Relaxed structures from a DFT study of interstitial H in amorphous InGaZnO4 of low density (4.75 g/cm³)

They can include metastable forms and reference structures, such as a clean host or a free molecule. Learned potentials proposed many of the starting structures, and made any amorphous part.

A periodic cell (Ga24HIn24O96Zn24, charge -1), relaxed in r2SCAN:
169
Lattice="13.9141 0 0 0 13.9141 0 0 0 13.9141" pbc="T T T"
O 12.055 2.246 0.082
Zn 7.795 13.722 0.107
O 11.065 8.917 0.228
O 3.568 5.861 0.318
Zn 2.208 9.854 0.254
Zn 4.827 1.438 0.369
In 7.324 7.445 0.469
O 6.566 12.325 0.517
O 6.831 1.543 0.551
H 7.637 9.326 0.636
O 4.053 13.601 0.62
In 13.286 8.469 0.718
In 11.212 11.032 0.687
O 0.209 5.537 0.905
O 1.447 8.175 0.867
O 9.161 11.479 0.988
O 13.198 10.539 1.134
Zn 9.237 4.907 1.16
Zn 4.467 7.496 1.178
O 11.213 4.397 1.437
Zn 1.933 6.353 1.469
O 4.901 3.24 1.581
O 8.953 6.717 1.688
Ga 5.185 12.618 1.686
Zn 10.371 7.984 1.91
O 11.238 0.471 2.066
Zn 6.697 2.659 2.135
Zn 12.649 5.563 2.143
O 2.197 10.829 2.056
O 6.095 6.973 2.264
O 12.248 7.521 2.329
In 11.617 2.507 2.361
O 8.055 4.128 2.508
O 5.002 11.018 2.728
O 3.756 8.271 2.78
Ga 9.199 11.068 2.789
In 0.325 11.227 2.793
O 11.006 11.617 2.888
Zn 4.087 4.098 3.073
O 2.75 5.538 3.056
Zn 7.551 6.004 3.082
O 9.492 9.281 3.081
Ga 3.448 10.046 3.168
O 5.703 13.46 3.306
O 13.376 2.518 3.438
O 13.606 13.094 3.402
Ga 11.724 13.191 3.386
O 10.164 2.6 3.936
O 7.053 2.074 3.965
O 7.967 11.588 4.043
Ga 6.127 11.777 4.026
Ga 8.467 3.284 4.103
O 12.519 5.306 4.05
In 4.822 7.016 4.056
O 5.655 5.097 4.297
Zn 12.63 7.257 4.34
O 0.017 10.188 4.541
O 3.919 2.826 4.581
Ga 1.837 5.837 4.645
O 8.37 6.8 4.621
O 0.728 7.31 4.58
In 13.71 0.888 4.789
In 5.342 1.223 4.751
Ga 13.253 3.848 4.812
O 2.913 9.779 4.921
O 11.743 0.116 5.024
In 9.428 8.486 4.972
Ga 1.271 8.967 5.138
O 1.069 4.309 5.283
O 11.383 8.109 5.523
O 3.39 6.172 5.635
O 5.565 11.07 5.632
O 8.339 4.181 5.678
O 1.472 1.14 5.834
In 10.752 1.792 5.775
Zn 2.229 2.851 5.833
O 4.345 13.716 5.827
O 5.774 7.534 5.933
O 12.602 2.637 6.041
In 4.702 4.325 6.003
Zn 8.381 11.517 6.007
Zn 0.009 11.392 6.138
In 7.398 6.077 6.248
O 8.192 9.539 6.32
O 1.652 12.183 6.492
O 5.754 2.087 6.809
In 6.022 9.404 6.844
Ga 5.379 12.575 6.801
Zn 2.604 13.817 6.778
O 9.116 1.517 6.93
O 9.833 12.387 6.853
O 7.152 12.868 6.906
O 1.172 9.133 6.985
In 7.575 2.972 7.148
Zn 4.002 7.198 7.13
Zn 11.947 9.012 7.064
In 2.785 10.619 7.239
O 12.491 10.877 7.155
O 3.339 3.468 7.333
O 6.165 4.841 7.465
O 4.089 9.056 7.673
O 8.598 6.804 7.858
In 8.704 13.703 8.044
Ga 4.395 2.211 8.146
O 4.252 11.916 8.075
Zn 8.592 8.762 8.217
O 10.347 9.441 8.449
In 11.013 11.584 8.353
O 3.478 0.688 8.505
O 8.616 3.734 8.744
O 12.856 8.509 8.788
Ga 0.664 9.097 8.769
O 6.856 9.482 8.788
O 4.098 6.562 8.918
Ga 8.644 5.543 9.176
O 1.629 10.662 9.191
O 7.765 0.782 9.647
In 5.31 5.136 9.648
O 9.965 12.931 9.589
O 5.19 2.989 9.66
Zn 3.524 8.158 9.752
In 4.26 13.189 9.794
O 1.539 8.012 9.945
Ga 11.545 9.17 9.896
O 6.181 12.191 9.9
Zn 8.13 2.578 10.112
Ga 6.009 10.375 10.139
O 7.163 5.777 10.275
O 11.683 10.927 10.343
O 4.182 9.876 10.54
O 9.787 5.319 10.608
Ga 2.412 10.733 10.853
Ga 7.098 13.466 10.867
O 11.054 7.997 11.181
O 5.474 0.439 11.26
Zn 11.3 6.136 11.314
O 3.056 12.42 11.295
Ga 5.476 2.294 11.367
In 10.169 11.994 11.426
O 7.221 3.021 11.716
O 4.627 5.157 11.692
Ga 1.288 8.069 11.791
O 6.375 9.995 11.907
O 1.497 5.995 12.027
O 3.293 7.943 11.985
In 8.171 5.355 12.058
O 8.144 12.661 12.12
O 1.446 9.922 12.201
O 9.389 10.236 12.255
Ga 3.295 6.157 12.389
O 12.322 5.011 12.471
Ga 4.712 9.242 12.473
Ga 10.023 8.575 12.604
O 13.528 7.663 12.668
O 4.484 2.638 12.833
O 8.786 7.263 12.806
Ga 13.905 5.85 13.042
Zn 3.784 12.415 13.065
O 11.404 12.497 13.086
Zn 8.187 2.488 13.349
O 9.502 4.02 13.286
In 7.659 10.819 13.386
O 9.246 0.914 13.451
Ga 11.353 3.852 13.531
O 3.911 10.546 13.535
O 5.463 7.96 13.563
In 5.129 4.445 13.726
O 7.021 5.292 13.802
In 11.132 0.419 13.905

A periodic cell (Ga24HIn24O96Zn24, charge -1), relaxed in HSE06:
169
Lattice="13.9141 0 0 0 13.9141 0 0 0 13.9141" pbc="T T T"
O 12.063 2.239 0.045
Zn 7.79 13.73 0.113
O 11.06 8.932 0.22
O 3.569 5.86 0.317
Zn 2.188 9.85 0.261
Zn 4.82 1.455 0.371
In 7.319 7.444 0.455
O 6.581 12.316 0.532
O 6.83 1.552 0.551
H 7.651 9.32 0.616
O 4.066 13.602 0.621
In 13.281 8.471 0.726
In 11.214 11.036 0.686
O 0.197 5.51 0.89
O 1.43 8.167 0.879
O 9.167 11.441 0.988
Zn 9.259 4.904 1.166
Zn 4.48 7.478 1.194
O 13.185 10.531 1.157
O 11.225 4.368 1.427
Zn 1.913 6.327 1.461
O 4.894 3.256 1.568
O 8.959 6.72 1.663
Ga 5.196 12.624 1.691
Zn 10.366 8.002 1.903
O 11.266 0.485 2.042
Zn 6.69 2.681 2.128
Zn 12.644 5.559 2.139
O 2.186 10.817 2.067
O 6.119 6.986 2.27
O 12.245 7.514 2.317
In 11.625 2.503 2.36
O 8.067 4.132 2.508
O 4.993 11.034 2.739
O 3.789 8.272 2.802
Ga 9.203 11.065 2.79
In 0.327 11.232 2.796
O 10.998 11.646 2.87
Zn 4.069 4.101 3.072
O 2.711 5.522 3.057
Zn 7.584 6.022 3.072
O 9.516 9.287 3.107
Ga 3.449 10.044 3.172
O 5.706 13.461 3.312
O 13.37 2.525 3.445
O 13.615 13.102 3.382
Ga 11.735 13.206 3.366
O 10.166 2.586 3.929
O 7.045 2.078 3.956
O 12.521 5.303 4.048
O 7.972 11.591 4.039
Ga 6.134 11.782 4.026
Ga 8.469 3.271 4.092
In 4.856 7.03 4.067
O 5.623 5.1 4.282
Zn 12.626 7.25 4.348
O 0.03 10.209 4.544
O 3.928 2.824 4.585
O 8.375 6.8 4.635
O 0.728 7.321 4.609
Ga 1.84 5.849 4.656
In 13.722 0.893 4.765
In 5.345 1.232 4.756
Ga 13.256 3.857 4.823
O 2.903 9.792 4.914
O 11.762 0.137 4.999
In 9.428 8.482 4.981
Ga 1.273 8.981 5.147
O 1.066 4.322 5.295
O 11.374 8.108 5.531
O 3.399 6.185 5.631
O 5.603 11.082 5.642
O 8.331 4.174 5.661
O 1.469 1.139 5.814
In 10.764 1.795 5.766
Zn 2.224 2.855 5.836
O 4.368 13.724 5.831
O 5.795 7.541 5.932
O 12.591 2.652 6.042
In 4.699 4.337 5.992
Zn 8.378 11.523 6.014
Zn 0.011 11.38 6.163
In 7.407 6.074 6.253
O 8.201 9.534 6.322
O 1.651 12.177 6.531
O 5.773 2.084 6.817
In 6.03 9.407 6.841
Ga 5.393 12.581 6.808
Zn 2.609 13.815 6.767
O 9.139 1.518 6.925
O 9.84 12.375 6.872
O 7.163 12.867 6.941
O 1.175 9.144 6.993
In 7.587 2.967 7.129
Zn 4.01 7.212 7.133
Zn 11.933 9.007 7.081
O 12.486 10.871 7.177
O 3.354 3.468 7.32
In 2.785 10.627 7.271
O 6.163 4.843 7.438
O 4.1 9.075 7.643
O 8.587 6.79 7.868
In 8.734 13.707 8.04
Ga 4.406 2.219 8.142
O 4.247 11.94 8.071
Zn 8.588 8.756 8.222
In 11.017 11.578 8.367
O 3.491 0.699 8.506
O 10.342 9.438 8.469
O 8.6 3.721 8.733
O 12.853 8.504 8.802
Ga 0.661 9.083 8.773
O 6.849 9.488 8.785
O 4.118 6.57 8.919
Ga 8.627 5.521 9.174
O 1.628 10.639 9.206
O 7.787 0.756 9.643
O 9.991 12.932 9.593
O 5.177 3.005 9.66
In 5.299 5.137 9.66
Zn 3.506 8.128 9.792
In 4.246 13.196 9.795
Ga 11.543 9.166 9.906
O 6.148 12.18 9.92
O 1.522 7.998 9.955
Zn 8.15 2.551 10.105
Ga 5.997 10.365 10.142
O 7.155 5.748 10.28
O 11.675 10.92 10.351
O 4.173 9.861 10.548
O 9.772 5.31 10.601
Ga 2.409 10.728 10.864
Ga 7.09 13.454 10.853
O 5.476 0.447 11.23
O 11.057 7.992 11.19
Zn 11.297 6.125 11.28
O 3.046 12.421 11.288
Ga 5.48 2.293 11.355
In 10.168 11.992 11.426
O 7.229 2.998 11.699
O 4.601 5.161 11.69
Ga 1.273 8.066 11.799
O 6.362 10 11.912
O 1.485 5.99 12.031
O 3.282 7.938 11.993
In 8.175 5.364 12.057
O 8.14 12.663 12.111
O 1.433 9.916 12.2
O 9.377 10.237 12.237
Ga 3.276 6.156 12.397
O 12.314 5.006 12.455
Ga 4.704 9.248 12.484
Ga 10.016 8.581 12.601
O 13.529 7.657 12.689
O 4.493 2.642 12.82
O 8.778 7.268 12.797
Ga 13.891 5.84 13.036
Zn 3.753 12.419 13.07
O 11.389 12.501 13.092
Zn 8.191 2.48 13.333
O 9.504 4.026 13.287
In 7.661 10.821 13.376
O 9.253 0.91 13.466
Ga 11.354 3.841 13.514
O 3.882 10.549 13.523
O 5.458 7.979 13.579
In 5.118 4.446 13.709
O 6.998 5.301 13.77
In 11.14 0.428 13.887
